Relaxed structures: Fm-3m LiF(100) on Immm RbO(011)

10 cells of LiF(100) on 4 of RbO(011), with [010] along [3-11]; the film is strained by +0.0% and −3.1% in the plane and +1.3% along its normal. The learned potential PET-MAD placed the film on the substrate, for up to three pairs of terminations. DFT then relaxed up to 6 Å on each side of the interface, with the rest of the substrate held and the rest of the film rigid, and the same atoms of each slab alone.

The interface (90 F, 90 Li, 32 O and 32 Rb atoms), relaxed in r2SCAN+rVV10:
244
Lattice="-6.21 4.6033 0 -4.14 -9.2067 0 0 0 50.4" pbc="T T F"
Rb -4.153 -7.579 7.699
Rb -6.223 -2.975 7.699
Rb -2.083 -2.975 7.699
Rb -4.153 1.628 7.699
O -8.296 -4.752 8.254
O -4.156 -4.752 8.254
O -6.226 -0.148 8.254
O -2.086 -0.148 8.254
O -8.297 -3.763 9.402
O -4.157 -3.763 9.402
O -6.228 0.84 9.402
O -2.087 0.84 9.402
Rb -6.222 -5.559 9.944
Rb -8.292 -0.956 9.944
Rb -4.152 -0.956 9.944
Rb -6.222 3.648 9.944
Rb -8.28 -3.698 12.265
Rb -4.14 -3.698 12.265
Rb -6.21 0.906 12.265
Rb -2.07 0.906 12.265
O -6.21 -5.503 12.802
O -8.28 -0.9 12.802
O -4.14 -0.9 12.802
O -6.21 3.704 12.802
O -4.14 -9.127 13.958
O -6.21 -4.523 13.958
O -2.07 -4.524 13.958
O -4.14 0.08 13.958
Rb -4.14 -6.329 14.495
Rb -6.21 -1.726 14.495
Rb -2.07 -1.725 14.495
Rb -4.14 2.878 14.495
Rb -4.14 -9.058 16.806
Rb -6.21 -4.454 16.806
Rb -2.07 -4.454 16.806
Rb -4.14 0.149 16.806
O -4.14 -6.26 17.343
O -6.21 -1.656 17.343
O -2.07 -1.656 17.343
O -4.14 2.947 17.343
O -8.28 -5.28 18.499
O -4.14 -5.28 18.499
O -6.21 -0.677 18.499
O -2.07 -0.677 18.499
Rb -6.211 -7.079 19.048
Rb -8.282 -2.478 19.047
Rb -4.14 -2.48 19.041
Rb -6.209 2.126 19.045
Rb -8.288 -5.206 21.384
Rb -4.15 -5.212 21.371
Rb -6.232 -0.616 21.358
Rb -2.067 -0.615 21.364
O -6.204 -7.027 21.943
O -4.158 -2.438 21.913
O -6.223 2.176 21.927
O -8.293 -2.431 21.962
O -4.153 -1.408 23.015
O -6.218 -6.009 23.061
O -8.293 -1.385 23.052
O -6.215 3.174 23.062
Rb -4.146 1.358 23.541
Rb -4.147 -7.809 23.629
Rb -6.216 -3.196 23.61
Rb -2.09 -3.203 23.603
F -5.645 -7.398 26.523
Li -7.183 -6.211 26.499
Li -4.521 -5.762 26.543
F -8.758 -5.07 26.527
F -6.063 -4.596 26.518
F -3.369 -4.148 26.497
F -9.191 -2.338 26.536
F -6.479 -1.877 26.521
Li -8.042 -0.741 26.482
F -6.903 0.904 26.476
F -4.204 1.362 26.49
Li -5.771 2.54 26.484
Li -7.636 -3.472 26.628
Li -4.903 -2.99 26.624
F -3.784 -1.396 26.589
F -1.107 -0.933 26.569
Li -5.349 -0.27 26.567
Li -2.649 0.198 26.611
Li -4.106 -8.556 26.672
Li -2.236 -2.526 26.656
Li -6.891 0.898 28.543
Li -4.209 1.375 28.538
F -4.1 -8.534 28.589
Li -5.659 -7.373 28.559
F -7.204 -6.23 28.553
F -4.516 -5.767 28.558
Li -8.755 -5.1 28.557
Li -6.068 -4.625 28.557
Li -3.371 -4.173 28.559
F -7.622 -3.47 28.573
F -4.927 -3.013 28.576
F -2.236 -2.557 28.583
Li -9.174 -2.307 28.562
Li -6.487 -1.853 28.559
Li -3.794 -1.39 28.578
Li -1.095 -0.944 28.579
F -8.034 -0.708 28.552
F -5.348 -0.243 28.559
F -2.653 0.22 28.578
F -5.758 2.51 28.558
Li -4.1 -8.533 30.587
F -5.653 -7.379 30.583
Li -7.207 -6.233 30.584
Li -4.516 -5.771 30.587
F -8.758 -5.084 30.582
F -6.068 -4.622 30.581
F -3.377 -4.163 30.583
Li -7.621 -3.471 30.584
Li -4.93 -3.011 30.585
Li -2.238 -2.553 30.589
F -9.172 -2.316 30.582
F -6.482 -1.858 30.58
F -3.792 -1.397 30.583
F -1.1 -0.939 30.585
Li -8.032 -0.707 30.584
Li -5.344 -0.243 30.584
Li -2.653 0.218 30.585
F -6.896 0.901 30.582
F -4.205 1.365 30.581
Li -5.757 2.511 30.583
F -4.101 -8.534 32.595
Li -5.654 -7.383 32.595
F -7.206 -6.232 32.595
F -4.515 -5.772 32.595
Li -8.759 -5.081 32.595
Li -6.068 -4.621 32.595
Li -3.377 -4.16 32.595
F -7.62 -3.47 32.595
F -4.929 -3.01 32.595
F -2.238 -2.549 32.595
Li -9.173 -2.319 32.595
Li -6.482 -1.859 32.595
Li -3.791 -1.398 32.595
Li -1.1 -0.938 32.595
F -8.034 -0.708 32.595
F -5.343 -0.248 32.595
F -2.652 0.213 32.595
Li -6.896 0.903 32.595
Li -4.205 1.364 32.595
F -5.757 2.514 32.595
Li -4.101 -8.534 34.604
F -5.654 -7.383 34.604
Li -7.206 -6.232 34.604
Li -4.515 -5.772 34.604
F -8.759 -5.081 34.604
F -6.068 -4.621 34.604
F -3.377 -4.16 34.604
Li -7.62 -3.47 34.604
Li -4.929 -3.01 34.604
Li -2.238 -2.549 34.604
F -9.173 -2.319 34.604
F -6.482 -1.859 34.604
F -3.791 -1.398 34.604
F -1.1 -0.938 34.604
Li -8.034 -0.708 34.604
Li -5.343 -0.248 34.604
Li -2.652 0.213 34.604
F -6.896 0.903 34.604
F -4.205 1.364 34.604
Li -5.757 2.514 34.604
F -4.101 -8.534 36.613
Li -5.654 -7.383 36.613
F -7.206 -6.232 36.613
F -4.515 -5.772 36.613
Li -8.759 -5.081 36.613
Li -6.068 -4.621 36.613
Li -3.377 -4.16 36.613
F -7.62 -3.47 36.613
F -4.929 -3.01 36.613
F -2.238 -2.549 36.613
Li -9.173 -2.319 36.613
Li -6.482 -1.859 36.613
Li -3.791 -1.398 36.613
Li -1.1 -0.938 36.613
F -8.034 -0.708 36.613
F -5.343 -0.248 36.613
F -2.652 0.213 36.613
Li -6.896 0.903 36.613
Li -4.205 1.364 36.613
F -5.757 2.514 36.613
Li -4.101 -8.534 38.622
F -5.654 -7.383 38.622
Li -7.206 -6.232 38.622
Li -4.515 -5.772 38.622
F -8.759 -5.081 38.622
F -6.068 -4.621 38.622
F -3.377 -4.16 38.622
Li -7.62 -3.47 38.622
Li -4.929 -3.01 38.622
Li -2.238 -2.549 38.622
F -9.173 -2.319 38.622
F -6.482 -1.859 38.622
F -3.791 -1.398 38.622
F -1.1 -0.938 38.622
Li -8.034 -0.708 38.622
Li -5.343 -0.248 38.622
Li -2.652 0.213 38.622
F -6.896 0.903 38.622
F -4.205 1.364 38.622
Li -5.757 2.514 38.622
F -4.099 -8.534 40.633
Li -5.65 -7.381 40.641
F -7.204 -6.232 40.633
F -4.513 -5.772 40.633
Li -8.755 -5.079 40.641
Li -6.064 -4.619 40.641
Li -3.373 -4.159 40.641
F -7.618 -3.47 40.633
F -4.927 -3.01 40.633
F -2.236 -2.55 40.633
Li -9.169 -2.317 40.641
Li -6.478 -1.857 40.641
Li -3.787 -1.397 40.641
Li -1.096 -0.936 40.641
F -8.032 -0.708 40.633
F -5.341 -0.248 40.633
F -2.65 0.212 40.633
Li -6.892 0.905 40.641
Li -4.201 1.365 40.641
F -5.755 2.514 40.633
Li -4.099 -8.536 42.596
Li -7.204 -6.234 42.596
Li -4.513 -5.774 42.596
Li -7.618 -3.472 42.596
Li -4.927 -3.012 42.596
Li -2.236 -2.551 42.596
Li -8.032 -0.71 42.596
Li -5.341 -0.25 42.596
Li -2.65 0.211 42.596
Li -5.755 2.512 42.596
F -5.649 -7.383 42.678
F -8.755 -5.081 42.678
F -6.064 -4.621 42.678
F -3.373 -4.161 42.678
F -9.169 -2.319 42.678
F -6.478 -1.859 42.678
F -3.786 -1.399 42.678
F -1.095 -0.938 42.678
F -6.892 0.903 42.678
F -4.2 1.363 42.678

The strained slab of Fm-3m LiF(100) alone (90 F and 90 Li atoms), relaxed in r2SCAN+rVV10:
180
Lattice="-6.21 4.6033 0 -4.14 -9.2067 0 0 0 30.24" pbc="T T F"
Li -4.102 -8.537 7.119
F -5.653 -7.384 7.06
Li -7.206 -6.234 7.118
Li -4.514 -5.774 7.118
F -8.758 -5.083 7.059
F -6.067 -4.622 7.059
F -3.376 -4.162 7.059
Li -7.62 -3.472 7.118
Li -4.928 -3.011 7.117
Li -2.237 -2.551 7.118
F -9.172 -2.321 7.06
F -6.481 -1.86 7.059
F -3.79 -1.4 7.059
F -1.099 -0.939 7.059
Li -8.033 -0.71 7.118
Li -5.343 -0.25 7.118
Li -2.652 0.211 7.118
F -6.895 0.902 7.059
F -4.204 1.362 7.059
Li -5.756 2.513 7.118
F -4.101 -8.535 9.093
Li -5.654 -7.384 9.081
F -7.206 -6.233 9.093
F -4.515 -5.773 9.093
Li -8.759 -5.082 9.082
Li -6.067 -4.622 9.08
Li -3.377 -4.161 9.082
F -7.62 -3.471 9.093
F -4.929 -3.01 9.092
F -2.238 -2.55 9.093
Li -9.172 -2.32 9.08
Li -6.481 -1.86 9.083
Li -3.791 -1.4 9.082
Li -1.1 -0.94 9.082
F -8.034 -0.709 9.093
F -5.343 -0.249 9.093
F -2.652 0.212 9.093
Li -6.896 0.902 9.081
Li -4.205 1.362 9.082
F -5.757 2.513 9.093
Li -4.102 -8.534 11.103
F -5.654 -7.383 11.103
Li -7.207 -6.233 11.103
Li -4.517 -5.773 11.102
F -8.759 -5.081 11.102
F -6.068 -4.621 11.103
F -3.377 -4.161 11.103
Li -7.622 -3.471 11.102
Li -4.93 -3.011 11.105
Li -2.24 -2.55 11.104
F -9.173 -2.319 11.102
F -6.482 -1.859 11.103
F -3.791 -1.399 11.103
F -1.1 -0.939 11.103
Li -8.035 -0.709 11.103
Li -5.344 -0.249 11.103
Li -2.653 0.212 11.103
F -6.896 0.903 11.103
F -4.205 1.363 11.103
Li -5.758 2.514 11.103
F -4.103 -8.533 13.114
Li -5.655 -7.383 13.114
F -7.208 -6.232 13.114
F -4.517 -5.771 13.114
Li -8.76 -5.081 13.114
Li -6.069 -4.621 13.114
Li -3.378 -4.16 13.114
F -7.622 -3.47 13.114
F -4.931 -3.009 13.114
F -2.24 -2.549 13.114
Li -9.174 -2.319 13.114
Li -6.483 -1.859 13.114
Li -3.792 -1.398 13.114
Li -1.101 -0.938 13.114
F -8.036 -0.708 13.114
F -5.345 -0.247 13.114
F -2.654 0.213 13.114
Li -6.897 0.904 13.114
Li -4.206 1.364 13.114
F -5.759 2.515 13.114
Li -4.103 -8.533 15.122
F -5.655 -7.383 15.122
Li -7.208 -6.232 15.122
Li -4.517 -5.771 15.122
F -8.76 -5.081 15.122
F -6.069 -4.621 15.122
F -3.378 -4.16 15.122
Li -7.622 -3.47 15.122
Li -4.931 -3.009 15.122
Li -2.24 -2.549 15.122
F -9.174 -2.319 15.122
F -6.483 -1.859 15.122
F -3.792 -1.398 15.122
F -1.101 -0.938 15.122
Li -8.036 -0.708 15.122
Li -5.345 -0.247 15.122
Li -2.654 0.213 15.122
F -6.897 0.904 15.122
F -4.206 1.364 15.122
Li -5.759 2.515 15.122
F -4.103 -8.533 17.131
Li -5.655 -7.383 17.131
F -7.208 -6.232 17.131
F -4.517 -5.771 17.131
Li -8.76 -5.081 17.131
Li -6.069 -4.621 17.131
Li -3.378 -4.16 17.131
F -7.622 -3.47 17.131
F -4.931 -3.009 17.131
F -2.24 -2.549 17.131
Li -9.174 -2.319 17.131
Li -6.483 -1.859 17.131
Li -3.792 -1.398 17.131
Li -1.101 -0.938 17.131
F -8.036 -0.708 17.131
F -5.345 -0.247 17.131
F -2.654 0.213 17.131
Li -6.897 0.904 17.131
Li -4.206 1.364 17.131
F -5.759 2.515 17.131
Li -4.103 -8.533 19.14
F -5.655 -7.383 19.14
Li -7.208 -6.232 19.14
Li -4.517 -5.771 19.14
F -8.76 -5.081 19.14
F -6.069 -4.621 19.14
F -3.378 -4.16 19.14
Li -7.622 -3.47 19.14
Li -4.931 -3.009 19.14
Li -2.24 -2.549 19.14
F -9.174 -2.319 19.14
F -6.483 -1.859 19.14
F -3.792 -1.398 19.14
F -1.101 -0.938 19.14
Li -8.036 -0.708 19.14
Li -5.345 -0.247 19.14
Li -2.654 0.213 19.14
F -6.897 0.904 19.14
F -4.206 1.364 19.14
Li -5.759 2.515 19.14
F -4.1 -8.534 21.151
Li -5.651 -7.381 21.159
F -7.205 -6.232 21.151
F -4.514 -5.772 21.151
Li -8.756 -5.079 21.159
Li -6.065 -4.619 21.159
Li -3.374 -4.158 21.159
F -7.619 -3.47 21.151
F -4.928 -3.01 21.151
F -2.237 -2.549 21.151
Li -9.17 -2.317 21.159
Li -6.479 -1.857 21.159
Li -3.788 -1.396 21.159
Li -1.097 -0.936 21.159
F -8.033 -0.708 21.151
F -5.342 -0.248 21.151
F -2.651 0.213 21.151
Li -6.893 0.905 21.159
Li -4.202 1.366 21.159
F -5.756 2.514 21.151
Li -4.1 -8.535 23.114
Li -7.205 -6.234 23.114
Li -4.514 -5.773 23.114
Li -7.619 -3.472 23.114
Li -4.928 -3.011 23.114
Li -2.237 -2.551 23.114
Li -8.033 -0.71 23.114
Li -5.342 -0.249 23.114
Li -2.651 0.211 23.114
Li -5.756 2.513 23.114
F -5.651 -7.383 23.196
F -8.756 -5.081 23.196
F -6.065 -4.621 23.196
F -3.374 -4.16 23.196
F -9.17 -2.319 23.196
F -6.479 -1.859 23.196
F -3.788 -1.398 23.196
F -1.097 -0.938 23.196
F -6.893 0.903 23.196
F -4.202 1.363 23.196
